Relaxed structures: CrHf on amorphous ZrO2

The learned potential PET-MAD made the oxide and the electrode by melting and quenching. DFT then relaxed the atoms toward forces of 0.1 eV/Å.

A periodic stack of oxide and electrode (Cr36Hf35O84Zr42), relaxed in r2SCAN:
197
Lattice="10.5 0 0 0 10.5 0 0 0 25.6368" pbc="T T T"
Zr 2.017 8.039 0.162
Zr 9.648 0.142 0.28
Zr 2.268 2.522 0.268
O 0.387 9.104 0.332
Zr 9.828 5.607 0.512
Zr 7.572 2.823 0.629
O 3.452 4.051 0.752
O 0.774 3.981 1.004
O 3.732 6.521 1.012
O 1.041 6.483 1.085
O 3.481 1.101 1.199
O 0.807 1.232 1.247
O 5.865 9.506 1.157
O 6.323 6.928 1.326
O 3.106 9.073 1.466
O 6.044 4.182 1.638
O 6.114 1.578 1.726
O 8.79 4.212 1.717
O 8.541 9.354 1.684
O 8.698 1.461 1.953
Zr 2.359 5.18 2.105
O 9.082 6.695 2.076
Zr 4.606 7.875 2.369
Zr 10.454 2.792 2.486
Zr 2.268 0.324 2.637
Zr 7.114 10.441 2.655
Zr 7.343 5.739 2.753
Zr 5.421 2.877 3.248
O 0.834 9.283 3.244
Zr 9.515 8.293 3.276
O 2.887 6.818 3.399
O 3.777 4.238 3.483
O 3.759 1.604 3.68
O 5.534 6.404 3.692
O 0.783 4.306 3.769
O 5.833 9.072 3.759
O 3.36 9.551 3.921
O 7.074 4.001 3.964
O 0.916 1.6 4.053
O 7.967 7.081 4.251
O 8.415 9.774 4.259
O 6.389 1.169 4.39
Zr 2.39 3.017 4.613
O 0.221 7.182 4.637
Zr 2.034 8.223 4.733
Zr 4.581 0.104 5.124
Zr 4.395 5.439 5.156
Zr 6.364 7.779 5.385
O 5.059 3.356 5.499
O 8.859 1.921 5.555
O 4.158 7.489 5.596
O 2.424 5.084 5.681
Zr 0.209 5.433 5.667
Zr 7.35 3.341 5.923
O 1.378 9.995 5.91
Zr 7.767 0.171 5.987
Zr 0.274 1.264 6.138
O 3.112 1.484 6.076
O 8.988 4.573 6.241
O 6.198 5.755 6.247
O 1.017 3.196 6.513
O 7.572 8.703 6.824
O 6.483 1.564 7.098
O 9.589 10.332 7.12
Hf 4.476 2.319 7.374
Cr 2.854 0.019 7.503
Hf 3.664 7.92 7.517
Hf 0.662 8.847 7.538
Hf 2.295 4.724 7.776
Hf 5.813 9.852 8.166
Hf 6.13 5.311 8.292
Hf 9.253 4.462 8.383
Hf 8.26 7.748 8.493
Cr 0.81 2.58 8.643
Cr 0.315 6.525 8.648
Hf 7.058 2.285 9.047
Hf 9.624 0.479 9.158
Cr 2.6 2.298 9.379
Cr 3.904 6.148 9.485
Cr 1.903 10.25 9.642
Cr 4.494 3.787 9.845
Cr 1.881 7.328 9.834
Cr 3.825 8.852 9.866
Cr 5.676 7.425 10.04
Cr 10.288 8.497 10.288
Cr 3.841 0.807 10.426
Cr 9.432 2.942 10.592
Hf 1.241 4.741 10.584
Cr 7.465 4.022 10.81
Hf 7.395 9.467 10.874
Hf 8.752 6.274 11.066
Cr 5.632 5.205 11.242
Hf 1.157 1.821 11.615
Cr 10.236 9.991 11.634
Cr 3.446 3.394 11.657
Cr 4.606 9.449 11.747
Hf 5.837 2.1 11.839
Cr 2.272 9.492 11.83
Hf 3.519 6.659 12.075
Cr 10 4.217 12.679
Hf 8.717 1.546 12.783
Hf 0.776 7.103 12.774
Cr 7.512 4.337 13.003
Hf 6.394 7.182 12.965
Cr 9.021 8.582 13.085
Cr 1.953 4.182 13.237
Hf 3.453 1.218 13.618
Hf 6.213 10.143 13.654
Hf 4.78 4.48 13.797
Cr 8.958 6.18 13.982
Hf 0.678 10.334 13.964
Cr 0.637 2.489 14.391
Hf 3.316 8.702 14.366
Cr 8.612 10.007 14.824
Cr 8.942 3.724 14.86
Hf 6.496 2.269 14.97
Cr 0.557 5.061 14.957
Cr 2.626 6.037 14.974
Cr 6.98 5.434 15.223
Cr 5.097 6.695 15.262
Cr 7.876 7.868 15.291
Cr 9.242 1.526 15.611
Hf 0.135 7.971 15.61
Hf 2.772 3.319 15.872
Cr 5.955 8.833 15.902
Cr 4.64 10.465 16.032
Cr 9.397 5.761 16.457
Hf 1.93 0.46 16.583
Hf 0.101 3.084 17.1
Hf 7.337 0.253 17.169
Hf 7.783 3.826 17.249
Hf 3.87 7.74 17.338
Hf 4.811 4.81 17.448
Hf 1.523 5.773 17.538
Hf 6.904 6.806 17.636
O 1.953 0.597 18.564
Zr 2.479 2.642 19.012
O 0.104 6.667 18.961
O 7.399 0.769 19.164
O 0.261 2.731 19.22
O 3.017 7.864 19.234
O 8.522 4.018 19.421
O 1.94 4.731 19.426
O 4.721 4.49 19.573
O 7.009 6.745 19.699
Zr 3.088 9.863 19.793
Zr 8.838 1.974 19.908
O 5.274 9.545 19.926
O 3.863 1.425 20.047
Zr 10.416 4.837 20.042
Zr 6.664 4.708 20.163
Zr 3.395 6.061 20.287
Zr 5.789 0.957 20.631
Zr 10.367 7.92 20.614
O 1.164 9.495 20.586
O 8.605 8.867 20.653
O 6.993 2.692 20.86
Zr 6.555 8.299 20.967
O 1.521 6.568 21.322
O 9.356 6.146 21.414
O 4.752 7.22 21.529
O 9.333 1.153 21.696
O 0.382 3.924 21.781
O 3.096 4.526 21.917
O 3.377 9.563 21.872
O 6.808 10.247 21.904
O 1.691 1.501 22.171
O 6.654 5.129 22.174
O 5.109 1.951 22.335
O 10.364 8.637 22.628
Zr 1.461 10.037 22.627
Zr 3.271 2.657 22.741
Zr 8.684 9.817 22.719
O 8.55 3.575 22.947
O 7.468 7.872 22.88
Zr 1.514 5.373 22.976
Zr 10.223 2.489 23.217
Zr 6.496 3.254 23.176
Zr 8.345 5.865 23.197
Zr 4.073 8.099 23.294
O 10.418 0.428 23.893
O 1.619 3.378 24.046
O 4.712 3.993 23.991
O 10.264 5.43 24.107
O 2.645 6.706 24.072
O 2.496 9.216 24.19
O 5.255 9.444 24.3
O 3.465 1.53 24.463
O 5.44 6.898 24.456
O 8.113 9.825 24.7
O 6.443 1.825 24.794
O 7.13 4.452 24.905
O 8.402 6.811 25.088
O 9.267 2.27 25.181
Zr 6.863 8.191 25.262
Zr 4.993 0.575 25.513
Zr 5.107 5.189 25.576

A periodic stack of oxide and electrode (Cr36Hf35O84Zr42), relaxed in r2SCAN:
197
Lattice="10.5 0 0 0 10.5 0 0 0 25.5541" pbc="T T T"
Zr 6.659 8.166 0.072
Zr 8.034 1.548 0.39
O 0.223 5.147 0.544
Zr 4.045 10.187 0.457
Zr 3.683 3.111 0.677
O 7.447 10.044 0.742
O 5.931 6.328 0.916
Zr 9.772 6.69 1.136
O 7.113 3.424 1.196
O 1.808 2.525 1.358
O 9.655 2.616 1.45
O 5.054 8.664 1.385
O 2.126 10.017 1.373
O 10.102 0.091 1.7
O 2.627 7.267 1.661
O 4.532 1.239 1.785
O 4.062 4.563 2.03
O 8.096 7.851 2.082
Zr 4.39 6.859 2.346
O 7.656 1.334 2.614
Zr 8.372 9.789 2.558
O 8.786 5.394 2.662
Zr 0.784 1.689 2.843
O 0.089 7.463 2.909
Zr 1.787 8.639 2.931
Zr 8.24 3.386 2.95
Zr 5.529 0.922 3.596
O 3.668 8.438 3.713
O 6.588 9.677 3.687
O 5.752 2.961 3.887
O 1.086 0.042 4.013
O 10.01 2.769 3.988
Zr 3.807 4.129 4.003
O 2.39 2.611 4.085
O 2.479 5.624 4.088
Zr 8.919 6.872 4.096
O 5.123 5.89 4.224
O 9.13 9.1 4.516
O 8.013 4.025 4.908
O 4.013 0.58 4.953
O 1.464 8.338 5.173
O 7.415 7.296 5.35
O 6.667 1.014 5.457
O 9.991 6.019 5.654
Zr 1.717 6.328 5.738
Zr 3.466 9.188 5.674
Zr 7.326 9.519 5.668
Zr 6.518 2.964 5.897
Zr 9.867 3.625 5.93
Zr 0.155 10.033 5.921
O 4.234 3.459 5.993
Zr 2.546 1.988 6.116
Zr 5.648 6.533 6.1
O 1.43 4.17 6.205
O 3.576 7.06 6.239
O 5.455 8.749 6.237
O 0.379 1.727 6.408
O 8.825 0.007 6.678
O 2.134 10.459 6.681
O 6.337 4.793 7.013
O 8.381 2.816 7.191
Hf 9.662 6.63 7.82
Hf 4.499 4.054 8.029
Hf 1.459 4.584 8.265
Cr 3.495 6.91 8.289
Hf 5.404 8.951 8.335
Hf 10.245 2.139 8.512
Hf 8.201 10.276 8.615
Hf 2.357 9.975 8.712
Hf 7.462 3.74 8.839
Hf 5.327 1.371 9.043
Cr 10.45 8.802 9.126
Cr 7.844 7.735 9.395
Cr 5.579 6.351 9.517
Cr 1.507 7.073 9.48
Cr 9.793 4.785 9.761
Hf 2.592 2.365 10.023
Cr 3.232 5.366 10.148
Cr 10.279 0.257 10.306
Cr 3.683 8.009 10.442
Cr 5.259 3.775 10.53
Cr 10.288 6.875 10.808
Cr 3.999 10.393 10.795
Cr 1.118 4.535 10.987
Hf 6.205 8.774 11.127
Cr 8.963 8.835 11.071
Hf 7.404 1.111 11.158
Hf 7.745 6.092 11.358
Cr 4.925 6.185 11.61
Hf 1.421 9.068 11.591
Hf 9.709 2.798 11.716
Cr 4.796 1.604 11.997
Cr 3.646 3.921 12.029
Cr 9.927 5.357 12.743
Hf 2.097 1.122 12.792
Hf 6.642 3.868 12.792
Hf 2.284 6.563 12.762
Cr 9.873 7.575 13.198
Hf 4.171 9.348 13.221
Hf 9.734 10.333 13.289
Cr 5.997 6.538 13.571
Hf 1.43 3.795 13.699
Hf 7.251 8.808 13.907
Cr 4.17 2.543 14.028
Cr 4.232 4.993 14.009
Hf 6.845 1.39 14.254
Cr 9.752 2.079 14.545
Cr 8.056 6.178 14.451
Cr 8.99 4.044 14.662
Cr 0.355 6.272 14.931
Hf 1.605 9.09 14.949
Cr 3.989 0.713 15.352
Cr 1.905 1.416 15.427
Cr 2.186 5.507 15.538
Hf 4.207 7.269 15.547
Cr 9.514 8.177 15.52
Hf 6.267 4.632 15.759
Cr 3.383 3.655 15.853
Cr 8.296 10.255 16.002
Cr 6.096 10.279 16.221
Cr 10.364 0.649 16.258
Hf 0.515 3.564 16.666
Hf 6.902 7.745 16.838
Hf 8.176 2.376 16.916
Hf 9.05 5.707 17.061
Hf 1.394 7.3 17.387
Hf 5.101 2.177 17.514
Hf 3.771 9.494 17.453
Cr 9.249 8.978 17.612
Hf 4.012 5.331 17.935
Cr 0.857 9.992 17.92
Hf 2.338 1.611 18.003
O 1.052 3.144 18.728
O 7.639 8.315 18.818
O 2.162 6.132 18.906
Zr 6.864 10.304 18.919
O 8.016 1.715 19.022
O 4.992 3.765 18.967
O 9.579 6.281 19.038
O 9.806 10.071 19.2
O 4.736 9.232 19.327
Zr 10.025 1.77 19.425
O 5.591 1.393 19.593
Zr 0.431 4.865 19.625
O 2.949 2.018 20.014
Zr 6.829 3.25 19.991
Zr 3.406 7.619 19.986
O 4.366 5.86 20.248
Zr 3.951 0.285 20.444
Zr 8.199 7.01 20.417
O 9.635 3.591 20.612
Zr 3.542 3.795 20.641
O 7.293 5.119 20.695
Zr 0.456 9.593 20.866
O 1.692 7.901 21.107
O 1.816 4.746 21.155
O 6.435 7.519 21.295
O 9.356 8.372 21.386
O 7.067 10.221 21.416
O 9.921 0.873 21.459
O 5.333 3.725 21.57
O 2.196 0.021 21.711
O 4.09 8.728 21.786
O 7.566 2.434 21.957
Zr 5.627 5.9 22.194
O 4.695 0.885 22.342
O 9.091 6.081 22.274
Zr 8.828 4.089 22.587
Zr 8.382 0.566 22.734
O 3.172 3.111 22.651
Zr 5.944 9.067 22.667
O 3.588 6.264 22.859
Zr 2.39 8.185 23.002
Zr 2.016 4.957 23.245
O 0.43 9.262 23.2
Zr 2.683 1.218 23.265
Zr 5.565 2.555 23.31
O 0.249 3.91 23.318
O 6.878 4.642 23.322
Zr 9.549 7.709 23.471
O 1.055 6.738 23.58
O 7.928 9.038 23.652
O 5.984 7.172 23.782
O 6.921 1.396 24.21
O 2.638 9.708 24.427
O 9.379 0.707 24.635
O 1.223 1.488 24.551
O 5.367 9.502 24.577
O 8.693 3.493 24.677
O 4.062 1.513 24.805
O 5.155 3.84 24.9
O 2.372 4.06 25
O 8.301 6.588 25.146
Zr 0.583 10.146 25.345
Zr 0.306 3.324 25.386
Zr 6.92 4.881 25.383
O 10.288 8.277 25.5

A periodic stack of oxide and electrode (Cr36Hf35O84Zr42), relaxed in r2SCAN:
197
Lattice="10.5 0 0 0 10.5 0 0 0 25.7815" pbc="T T T"
Zr 6.631 6.173 -0.002
O 4.558 10.277 0.009
O 3.747 3.108 0.112
O 8.517 4.806 0.138
Zr 1.397 5.722 0.124
O 0.575 0.74 0.191
Zr 7.526 2.867 0.301
Zr 1.859 2.315 0.538
O 8.369 0.939 0.611
O 4.762 6.783 0.576
O 5.815 1.778 0.877
O 6.076 4.384 1.036
O 2.242 7.456 0.98
O 6.594 9.22 1.202
O 10.459 6.383 1.426
O 7.755 6.777 1.578
O 2.377 4.608 1.702
O 9.238 9.209 1.748
O 3.384 1.406 1.956
Zr 4.528 3.467 1.988
Zr 5.19 0.139 2.109
Zr 9.836 0.773 2.075
O 3.927 9.002 2.142
O 8.403 3.119 2.161
Zr 8.941 5.147 2.268
O 0.878 2.103 2.372
Zr 3.825 6.948 2.466
Zr 0.459 7.962 2.646
O 0.933 9.95 2.931
Zr 7.463 8.314 2.96
O 5.684 7.171 3.152
O 5.615 2.345 3.335
O 4.288 5.109 3.418
O 10.464 4.636 3.523
O 2.021 6.874 3.627
O 6.468 10.024 3.564
Zr 2.234 0.935 3.666
O 8.886 1.234 3.808
Zr 1.856 4.68 3.834
O 7.623 4.944 3.848
O 9.366 7.527 3.788
O 2.885 2.907 4.165
Zr 7.474 2.851 4.18
O 3.958 0.444 4.661
Zr 5.966 5.858 4.793
O 6.967 7.85 5.012
O 0.987 1.018 5.311
O 6.475 1.396 5.544
Zr 4.545 2.331 5.472
O 5.854 3.897 5.459
O 8.489 9.692 5.642
Zr 6.254 9.845 5.683
Zr 9.496 0.991 5.842
O 2.018 5.045 5.881
O 8.478 2.761 6.037
Zr 8.869 7.606 6.015
O 4.644 6.636 6.096
O 0.379 7.402 6.336
Zr 2.62 6.982 6.484
O 7.455 6.089 6.713
O 2.963 2.439 6.997
O 2.247 9.091 7.115
Zr 1.716 0.616 7.25
O 5.072 9.014 7.242
Hf 7.065 2.05 7.566
Hf 1.797 4.119 7.681
Cr 8.281 9.79 7.65
Hf 5.899 7.194 7.87
Hf 0.531 8.265 8.239
Hf 8.278 5.126 8.362
Cr 6.25 10.027 8.499
Cr 9.859 0.196 8.733
Hf 4.098 1.823 8.733
Hf 3.589 9.153 8.793
Cr 2.893 6.323 9.101
Hf 4.932 4.444 9.493
Hf 9.886 2.794 9.678
Hf 8.425 8.185 9.806
Cr 7.797 0.639 9.908
Cr 7.226 3.254 10.141
Cr 2.255 3.849 10.169
Cr 6.785 6.035 10.251
Hf 1.759 0.934 10.419
Hf 0.102 5.9 10.429
Cr 4.803 6.96 10.584
Cr 2.21 7.522 10.641
Cr 5.964 8.893 10.604
Cr 0.482 8.997 10.911
Cr 9.638 0.269 11.183
Hf 5.551 1.308 11.416
Cr 8.357 4.594 11.36
Cr 2.899 5.37 11.498
Cr 3.447 2.892 11.586
Hf 3.613 9.462 11.868
Cr 7.556 9.938 11.998
Hf 0.59 3.466 12.46
Hf 5.734 4.496 12.589
Hf 7.149 7.305 12.557
Hf 8.338 2.109 12.666
Cr 9.616 8.315 12.673
Hf 1.233 6.963 13.185
Hf 0.685 0.173 13.265
Cr 3.193 1.56 13.331
Cr 9.167 5.514 13.3
Cr 5.768 10.121 13.507
Hf 4.266 7.049 13.562
Cr 8.51 9.653 13.979
Hf 2.857 4.325 14.104
Cr 5.136 2.26 14.382
Cr 7.285 1.047 14.787
Hf 3.353 9.802 14.847
Cr 10.072 2.783 14.939
Hf 7.791 4.063 15.026
Cr 6.638 6.408 14.999
Cr 8.905 7.146 14.973
Cr 1.633 2.022 15.098
Cr 0.13 8.501 15.136
Cr 6.489 8.596 15.095
Cr 9.8 0.713 15.513
Cr 4.954 5.149 15.508
Cr 2.278 6.961 15.475
Hf 0.133 5.326 15.829
Cr 3.694 2.09 15.94
Cr 1.202 10.419 16.152
Hf 5.787 0.154 16.658
Hf 4.513 7.702 16.77
Hf 8.639 9.233 16.98
Hf 5.676 3.255 17.093
Hf 2.824 4.761 17.064
Hf 8.349 1.889 17.277
Hf 7.241 6.439 17.521
Hf 1.375 8.046 17.611
Hf 0.682 2.569 17.759
Hf 3.077 0.317 18.054
O 7.305 0.178 18.219
Cr 0.341 0.051 18.291
O 5.38 7.202 18.665
O 7.426 2.773 18.902
O 8.115 8.096 18.857
O 2.983 5.389 19.019
O 4.957 3.401 19.06
Zr 5.862 1.458 19.506
O 1.091 7.401 19.57
O 0.163 3.344 19.705
Zr 4.908 5.287 19.654
O 7.064 5.339 19.653
Zr 4.999 8.885 19.838
Zr 1.055 5.379 19.851
Zr 8.497 10.05 19.927
O 3.908 0.462 20.034
O 9.534 5.647 20.05
Zr 8.589 3.798 20.175
O 10.486 10.171 20.253
Zr 1.772 9.159 20.438
Zr 7.995 6.992 20.63
O 6.431 10.209 20.674
O 8.746 1.595 20.914
Zr 0.442 1.604 21.017
O 3.57 8.273 21.185
O 6.171 7.713 21.322
O 5.559 2.287 21.406
O 2.161 2.733 21.487
O 4.775 5.246 21.636
O 1.985 5.628 21.735
O 8.637 8.725 21.678
Zr 3.695 1.378 21.895
O 1.933 0.197 21.969
O 7.803 3.645 22.117
O 0.932 8.14 22.279
O 10.492 3.793 22.526
O 8.621 6.224 22.464
Zr 5.755 3.921 22.728
Zr 2.81 7.305 22.825
O 10.139 0.897 22.95
Zr 8.194 1.602 22.969
Zr 6.155 8.98 22.95
O 4.793 0.142 23.093
Zr 1.944 4.079 23.075
Zr 9.713 7.785 23.219
O 3.942 3.062 23.29
Zr 9.062 4.684 23.782
O 4.658 7.91 23.836
O 7.463 10.39 23.817
O 6.776 5.074 24.09
Zr 1.037 10.453 24.1
O 6.402 2.367 24.152
O 2.674 5.807 24.249
O 2.276 8.774 24.329
O 10.422 6.167 24.358
O 2.533 1.29 24.497
O 8.861 2.735 24.472
O 7.362 7.902 24.517
O 9.936 9.138 24.692
Zr 4.656 1.57 24.873
O 1.111 3.8 25.099
Zr 3.761 8.492 25.676
Zr 8.132 9.517 25.701

A periodic stack of oxide and electrode (Cr36Hf35O84Zr42), relaxed in r2SCAN:
197
Lattice="10.5 0 0 0 10.5 0 0 0 25.9721" pbc="T T T"
Zr 4.034 6.821 0.22
O 1.285 2.376 0.338
Zr 9.039 8.662 0.333
O 2.969 0.079 0.376
Zr 7.188 5.19 0.467
O 5.231 8.506 0.493
O 8.946 1.921 0.57
Zr 10.39 3.779 0.85
O 0.14 10.034 0.898
Zr 6.838 1.797 1.021
O 2.615 7.883 1.123
O 7.635 7.207 1.201
O 1.226 5.08 1.349
O 5.315 5.849 1.388
O 5.657 0.211 1.639
O 10.155 7.455 1.57
O 8.166 9.746 1.739
O 6.372 3.664 1.781
O 3.362 3.227 1.893
O 8.706 4.766 1.96
Zr 9.755 0.834 2.27
Zr 6.325 8.801 2.305
Zr 2.849 9.756 2.259
Zr 1.439 6.742 2.448
O 0.063 2.78 2.709
O 1.283 0.529 2.89
O 7.791 1.708 2.939
Zr 4.495 4.546 2.906
Zr 8.776 6.692 3.004
O 3.326 6.194 3.334
Zr 2.12 2.404 3.441
O 4.411 8.854 3.386
Zr 7.746 3.722 3.535
O 3.584 0.844 3.559
O 1.698 8.607 3.558
O 6.775 7.303 3.686
O 0.212 6.158 3.881
O 9.586 0.23 4.235
O 6.652 9.924 4.205
O 5.925 4.188 4.284
O 3.352 3.637 4.48
O 9.087 8.043 4.486
O 8.491 5.294 4.602
Zr 0.97 10.176 4.903
Zr 4.75 10.475 4.967
Zr 3.688 7.502 5.055
Zr 7.845 0.867 5.182
O 8.537 2.774 5.163
O 1.455 1.643 5.307
O 5.792 1.619 5.535
Zr 7.302 8.074 5.579
O 2.923 9.497 5.708
Zr 10.284 6.932 5.764
O 1.85 7.022 5.841
O 4.279 5.718 6.048
O 5.331 8.584 6.01
Zr 4.942 3.688 6.155
O 0.172 8.937 6.357
O 8.035 9.777 6.427
Zr 8.752 4.243 6.547
O 0.167 5.044 6.724
O 8.426 6.726 6.802
Zr 2.267 5.224 6.882
O 6.765 4.099 6.963
O 3.158 3.106 7.128
Hf 1.418 1.943 7.389
Hf 2.043 8.638 7.542
Hf 9.418 9.832 8.016
Cr 4.095 6.383 8.127
Hf 5.383 8.749 8.203
Cr 0.03 4.181 8.645
Cr 9.612 2.09 8.754
Hf 8.059 6.918 8.859
Hf 6.904 4.137 9.027
Hf 3.394 3.758 9.209
Cr 1.231 10.473 9.35
Hf 3.761 0.678 9.62
Hf 6.928 0.908 9.555
Cr 2.517 6.306 9.58
Cr 3.292 8.493 9.854
Cr 1.01 2.058 10.127
Cr 7.305 9.053 10.142
Hf 0.474 7.992 10.199
Cr 9.492 5.275 10.376
Hf 5.365 6.423 10.452
Cr 9.03 2.99 10.625
Hf 9.502 0.183 11.044
Cr 1.046 4.327 10.982
Cr 5.005 9.16 11.099
Hf 5.551 2.911 11.316
Cr 7.547 5.075 11.546
Cr 3.26 4.743 11.623
Cr 2.668 2.459 11.748
Hf 8.602 7.607 12.035
Hf 1.899 10.268 12.034
Cr 0.684 6.192 12.196
Cr 4.513 0.64 12.273
Hf 3.069 7.439 12.332
Cr 0.257 2.278 12.557
Hf 6.98 10.435 12.597
Cr 9.701 4.627 12.844
Hf 8.06 2.661 13.123
Cr 0.424 8.188 13.251
Hf 5.364 4.947 13.433
Hf 5.95 7.753 13.413
Cr 4.074 2.62 13.476
Hf 1.958 4.371 13.774
Cr 8.02 5.824 14.068
Hf 9.824 0.097 14.177
Hf 2.115 1.471 14.595
Hf 4.364 9.917 14.722
Cr 10.345 3.006 14.8
Cr 8.175 8.086 15
Cr 1.546 9.05 14.951
Hf 0.024 6.195 15.139
Hf 5.953 2.128 15.193
Hf 3.492 6.893 15.215
Cr 8.363 4.13 15.427
Cr 7.302 10.276 15.391
Cr 4.061 3.975 15.657
Cr 6.4 5.794 15.708
Cr 8.487 1.988 16.01
Cr 10.126 8.577 16.077
Cr 6.117 8.072 16.225
Cr 2.267 4.238 16.518
Cr 2.576 9.736 16.802
Cr 5.826 10.381 16.866
Hf 0.525 0.81 17.003
Hf 3.659 1.839 17.275
Hf 10.358 3.901 17.357
Hf 8.3 6.445 17.354
Cr 4.141 8.541 17.479
Hf 1.683 7.003 17.56
Hf 4.695 5.727 17.727
Hf 6.836 3.544 17.772
Hf 8.343 9.844 17.807
O 10.109 0.218 18.707
O 7.993 4.962 19.049
O 3.319 2.083 19.343
O 4.341 8.917 19.305
O 0.319 3.868 19.413
Zr 2.393 3.911 19.404
O 1.604 6.656 19.593
O 5.77 6.865 19.585
Zr 3.17 0.081 19.81
O 6.213 3.006 19.827
O 4.008 5.154 19.767
O 7.774 10.28 19.885
Zr 6.255 8.852 20.138
Zr 3.604 7.193 20.194
O 8.753 2.187 20.447
Zr 6.089 5.039 20.372
Zr 9.869 0.494 20.622
Zr 9.168 4.176 20.594
O 5.228 0.23 20.706
Zr 6.829 1.428 20.916
O 2.332 9.024 20.994
O 1.181 1.22 21.194
Zr 0.652 7.424 21.205
O 10 9.034 21.229
O 9.99 5.85 21.394
O 2.421 3.969 21.717
O 4.801 8.127 21.7
O 7.505 4.673 21.893
O 7.305 8.123 21.916
O 2.4 6.831 22.17
O 5.133 5.559 22.305
O 8.49 0.346 22.412
O 9.914 3.568 22.486
Zr 1.277 2.6 22.701
O 6.832 2.174 22.831
Zr 3.17 8.739 22.928
Zr 8.904 8.879 23.032
Zr 3.235 5.196 23.288
O 10.299 7.369 23.353
Zr 5.999 7.544 23.411
Zr 6.24 4.026 23.491
Zr 10.07 5.324 23.561
O 4.347 3.543 23.773
O 4.933 9.434 23.848
O 1.747 9.575 23.944
O 1.312 4.556 24.009
O 10.383 1.745 24.101
O 2.472 1.762 24.126
Zr 8.352 1.478 24.201
O 3.92 7.145 24.151
O 7.688 8.128 24.521
O 6.309 5.824 24.678
O 9.504 9.974 24.681
Zr 1.024 0.44 25.209
O 7.225 3.325 25.19
O 6.973 0.495 25.287
O 9.239 5.025 25.372
O 3.353 5.021 25.492
Zr 4.938 10.422 25.621
Zr 3.225 2.969 25.696
O 4.928 1.976 25.915
